Relaxed crystal structures

LaTi4Pd2 (R-3m), relaxed in r2SCAN:
{"group": "R-3m", "cell": {"a": 4.551, "c": 23.438}, "sites": [["La", "3a", 0, 0, 0], ["Ti", "6c", 0, 0, 0.1523], ["Ti", "6c", 0, 0, 0.4407], ["Pd", "6c", 0, 0, 0.2575]]}

LaTi4Pd2 (P4/nmm), relaxed in r2SCAN:
{"group": "P4/nmm", "origin": 2, "cell": {"a": 4.357, "c": 14.033}, "sites": [["Pd", "2a", 0.75, 0.25, 0], ["Ti", "2c", 0.25, 0.25, 0.1167], ["Ti", "2c", 0.25, 0.25, 0.8818], ["Ti", "4f", 0.75, 0.25, 0.2419], ["Pd", "2c", 0.25, 0.25, 0.3496], ["La", "2c", 0.25, 0.25, 0.5642]]}

LaTi4Pd2 (Cmmm), relaxed in r2SCAN:
{"group": "Cmmm", "cell": {"a": 4.229, "b": 15.443, "c": 4.212}, "sites": [["La", "2a", 0, 0, 0], ["Pd", "4j", 0, 0.4117, 0.5], ["Ti", "4i", 0, 0.3081, 0], ["Ti", "4j", 0, 0.1918, 0.5]]}

LaTi4Pd2 (P42/mnm), relaxed in r2SCAN:
{"group": "P4_2/mnm", "cell": {"a": 7.877, "c": 4.5}, "sites": [["La", "2b", 0, 0, 0.5], ["Ti", "8i", 0.072, 0.3462, 0], ["Pd", "4g", 0.2311, 0.7689, 0]]}

LaTi4Pd2 (I41/amd), relaxed in r2SCAN:
{"group": "I4_1/amd", "origin": 1, "cell": {"a": 4.222, "c": 30.864}, "sites": [["La", "4a", 0, 0, 0], ["Pd", "8e", 0, 0, 0.4558], ["Ti", "8e", 0, 0, 0.154], ["Ti", "8e", 0, 0, 0.3459]]}

LaTi4Pd2 (Pmmn), relaxed in r2SCAN:
{"group": "Pmmn", "origin": 2, "cell": {"a": 4.307, "b": 4.419, "c": 70.652}, "sites": [["La", "2a", 0.25, 0.25, 0.0176], ["La", "2b", 0.25, 0.75, 0.06], ["La", "2b", 0.25, 0.75, 0.9047], ["La", "2a", 0.25, 0.25, 0.8625], ["La", "2a", 0.25, 0.25, 0.1718], ["Pd", "2a", 0.25, 0.25, 0.9749], ["Pd", "2b", 0.25, 0.75, 0.9475], ["Pd", "2b", 0.25, 0.75, 0.103], ["Pd", "2a", 0.25, 0.25, 0.13], ["Pd", "2a", 0.25, 0.25, 0.8148], ["Ti", "2b", 0.25, 0.75, 0.209], ["Ti", "2b", 0.25, 0.75, 0.7908], ["Ti", "2a", 0.25, 0.25, 0.2341], ["Ti", "2a", 0.25, 0.25, 0.7656], ["Ti", "2b", 0.25, 0.75, 0.2592], ["Ti", "2b", 0.25, 0.75, 0.7408], ["Pd", "2a", 0.25, 0.25, 0.2823], ["Pd", "2a", 0.25, 0.25, 0.7176], ["Ti", "2b", 0.25, 0.75, 0.3056], ["Ti", "2b", 0.25, 0.75, 0.6944], ["Ti", "2a", 0.25, 0.25, 0.3303], ["Ti", "2a", 0.25, 0.25, 0.6697], ["Ti", "2b", 0.25, 0.75, 0.3549], ["Ti", "2b", 0.25, 0.75, 0.6451], ["Pd", "2a", 0.25, 0.25, 0.3782], ["Pd", "2a", 0.25, 0.25, 0.6218], ["Ti", "2b", 0.25, 0.75, 0.4014], ["Ti", "2b", 0.25, 0.75, 0.5986], ["Ti", "2a", 0.25, 0.25, 0.4259], ["Ti", "2a", 0.25, 0.25, 0.5741], ["Ti", "2b", 0.25, 0.75, 0.4523], ["Ti", "2b", 0.25, 0.75, 0.5477], ["Ti", "2a", 0.25, 0.25, 0.4767], ["Ti", "2a", 0.25, 0.25, 0.5233], ["Pd", "2b", 0.25, 0.75, 0.5]]}

LaTi4Pd2 (P4/nmm), relaxed in r2SCAN:
{"group": "P4/nmm", "origin": 2, "cell": {"a": 4.203, "c": 15.66}, "sites": [["Ti", "2a", 0.75, 0.25, 0], ["Pd", "2c", 0.25, 0.25, 0.106], ["La", "2c", 0.25, 0.25, 0.8137], ["Pd", "2c", 0.25, 0.25, 0.2793], ["Ti", "4f", 0.75, 0.25, 0.3804], ["Ti", "2c", 0.25, 0.25, 0.5002]]}

LaTi4Pd2 (P-3m1), relaxed in r2SCAN:
{"group": "P-3m1", "cell": {"a": 5.619, "c": 10.069}, "sites": [["Ti", "2d", "1/3", "2/3", 0.065], ["Ti", "6i", 0.8375, 0.1625, 0.1382], ["Pd", "2c", 0, 0, 0.3584], ["Pd", "2d", "1/3", "2/3", 0.6491], ["La", "2d", "1/3", "2/3", 0.3714]]}

LaTi4Pd2 (Pmmn), relaxed in r2SCAN:
{"group": "Pmmn", "origin": 2, "cell": {"a": 4.192, "b": 4.207, "c": 30.997}, "sites": [["Pd", "2b", 0.25, 0.75, 0.0001], ["Ti", "2a", 0.25, 0.25, 0.0578], ["Ti", "2a", 0.25, 0.25, 0.9418], ["Ti", "2b", 0.25, 0.75, 0.117], ["Ti", "2b", 0.25, 0.75, 0.883], ["Pd", "2a", 0.25, 0.25, 0.1692], ["La", "2a", 0.25, 0.25, 0.7875], ["Pd", "2a", 0.25, 0.25, 0.2573], ["Ti", "2b", 0.25, 0.75, 0.3092], ["Ti", "2b", 0.25, 0.75, 0.6907], ["Ti", "2a", 0.25, 0.25, 0.3676], ["Ti", "2a", 0.25, 0.25, 0.6325], ["Pd", "2b", 0.25, 0.75, 0.4215], ["La", "2b", 0.25, 0.75, 0.5388]]}

LaTi4Pd2 (P4/nmm), relaxed in r2SCAN:
{"group": "P4/nmm", "origin": 2, "cell": {"a": 4.148, "c": 15.761}, "sites": [["Pd", "2a", 0.75, 0.25, 0], ["Ti", "2c", 0.25, 0.25, 0.1166], ["Ti", "2c", 0.25, 0.25, 0.8823], ["Ti", "4f", 0.75, 0.25, 0.2353], ["Pd", "2c", 0.25, 0.25, 0.3452], ["La", "2c", 0.25, 0.25, 0.5784]]}

LaTi4Pd2 (P4/nmm), relaxed in r2SCAN:
{"group": "P4/nmm", "origin": 2, "cell": {"a": 3.892, "c": 17.911}, "sites": [["Ti", "2a", 0.75, 0.25, 0], ["Ti", "2c", 0.25, 0.25, 0.1231], ["Pd", "2c", 0.25, 0.25, 0.8765], ["Ti", "4f", 0.75, 0.25, 0.2445], ["Pd", "2c", 0.25, 0.25, 0.3619], ["La", "2c", 0.25, 0.25, 0.5839]]}
